Relaxed surfaces of GdFeO3 (Pnma)

Miller indices refer to the conventional cell with roughly a = 5.6 Å, b = 7.7 Å, c = 5.3 Å. A slab's termination, or an adsorbate's site, needn't be the most stable one. Unless it was free, the lattice is the bulk crystal's, which may come from another functional.

A (100) slab (8 Fe, 8 Gd and 24 O atoms), relaxed in r2SCAN:
40
Lattice="5.3323 0 0 0 7.6565 0 0 0 26.0354" pbc="T T F"
O 3.579 3.969 7.938
O 3.574 7.51 7.938
O 0.52 5.744 8.524
Gd 2.817 1.91 8.58
O 5.027 1.914 8.902
Fe 5.213 3.967 8.894
Fe 5.21 7.52 8.89
Gd 2.693 5.734 9.034
O 1.594 0.381 9.895
O 1.597 3.447 9.897
O 4.318 4.247 10.573
O 4.319 7.239 10.572
Gd 0.158 1.916 11.208
O 2.11 5.743 11.383
Fe 2.656 3.866 11.58
Fe 2.653 7.619 11.568
O 3.218 1.915 11.678
Gd 5.264 5.742 12.074
O 1.068 0.403 12.724
O 1.067 3.427 12.726
O 3.735 4.231 13.311
O 3.733 7.255 13.31
Gd 2.598 1.913 13.962
O 0.552 5.743 14.358
Fe 5.322 0.038 14.455
Fe 5.32 3.791 14.467
O 4.776 1.915 14.653
Gd 2.824 5.744 14.827
O 1.652 0.418 15.463
O 1.653 3.41 15.464
O 4.26 4.209 16.14
O 4.263 7.276 16.138
Gd 0.027 1.906 17.001
Fe 2.547 0.139 17.141
Fe 2.544 3.692 17.145
O 2.361 5.743 17.133
O 3.186 1.915 17.511
Gd 0.151 5.738 17.456
O 0.913 0.141 18.098
O 0.908 3.682 18.098

A (100) slab with OH added as an adsorbate (8 Fe, 8 Gd, 1 H and 25 O atoms, net moment 1 μB), relaxed in r2SCAN with the first 28 atoms held:
42
Lattice="5.3323 0 0 0 7.6565 0 0 0 26.0354" pbc="T T F"
O 3.579 3.969 6.688
O 3.574 7.51 6.688
Gd 2.817 1.91 7.33
O 0.52 5.744 7.274
Fe 5.213 3.967 7.644
Fe 5.21 7.52 7.64
O 5.027 1.914 7.652
Gd 2.693 5.734 7.784
O 1.594 0.381 8.645
O 1.597 3.447 8.647
O 4.318 4.247 9.323
O 4.319 7.239 9.322
Gd 0.158 1.916 9.958
O 2.11 5.743 10.133
Fe 2.656 3.866 10.33
Fe 2.653 7.619 10.318
O 3.218 1.915 10.428
Gd 5.264 5.742 10.824
O 1.068 0.403 11.474
O 1.067 3.427 11.476
O 3.735 4.231 12.061
O 3.733 7.255 12.06
Gd 2.598 1.913 12.712
O 0.552 5.743 13.108
Fe 5.322 0.038 13.205
Fe 5.32 3.791 13.217
O 4.776 1.915 13.403
Gd 2.824 5.744 13.577
O 1.621 0.446 14.212
O 1.672 3.412 14.242
O 4.276 4.218 14.877
O 4.23 7.28 14.984
Gd 0.133 1.944 15.674
O 2.255 5.894 15.786
Fe 2.577 0.068 15.887
Fe 2.705 3.694 16.109
O 3.229 1.783 16.211
Gd 0.054 5.624 16.335
O 1.105 0.205 16.842
O 1.008 3.623 16.848
O 3.781 4.552 17.594
H 4.003 3.951 18.309

A (100) slab with OH added as an adsorbate (8 Fe, 8 Gd, 1 H and 25 O atoms, net moment 1 μB), relaxed in r2SCAN with the first 28 atoms held:
42
Lattice="5.3323 0 0 0 7.6565 0 0 0 26.0354" pbc="T T F"
O 3.579 3.969 6.688
O 3.574 7.51 6.688
Gd 2.817 1.91 7.33
O 0.52 5.744 7.274
Fe 5.213 3.967 7.644
Fe 5.21 7.52 7.64
O 5.027 1.914 7.652
Gd 2.693 5.734 7.784
O 1.594 0.381 8.645
O 1.597 3.447 8.647
O 4.318 4.247 9.323
O 4.319 7.239 9.322
Gd 0.158 1.916 9.958
O 2.11 5.743 10.133
Fe 2.656 3.866 10.33
Fe 2.653 7.619 10.318
O 3.218 1.915 10.428
Gd 5.264 5.742 10.824
O 1.068 0.403 11.474
O 1.067 3.427 11.476
O 3.735 4.231 12.061
O 3.733 7.255 12.06
Gd 2.598 1.913 12.712
O 0.552 5.743 13.108
Fe 5.322 0.038 13.205
Fe 5.32 3.791 13.217
O 4.776 1.915 13.403
Gd 2.824 5.744 13.577
O 1.65 0.422 14.229
O 1.651 3.391 14.214
O 4.273 4.206 14.948
O 4.264 7.267 14.919
Gd 0.124 1.886 15.696
O 2.263 5.77 15.771
Fe 2.573 3.677 15.878
Fe 2.719 0.021 16.032
O 3.235 1.85 16.167
Gd 0.092 5.746 16.341
O 1.206 0.201 16.864
O 0.979 3.641 16.851
O 3.908 6.928 17.572
H 3.929 7.486 18.353
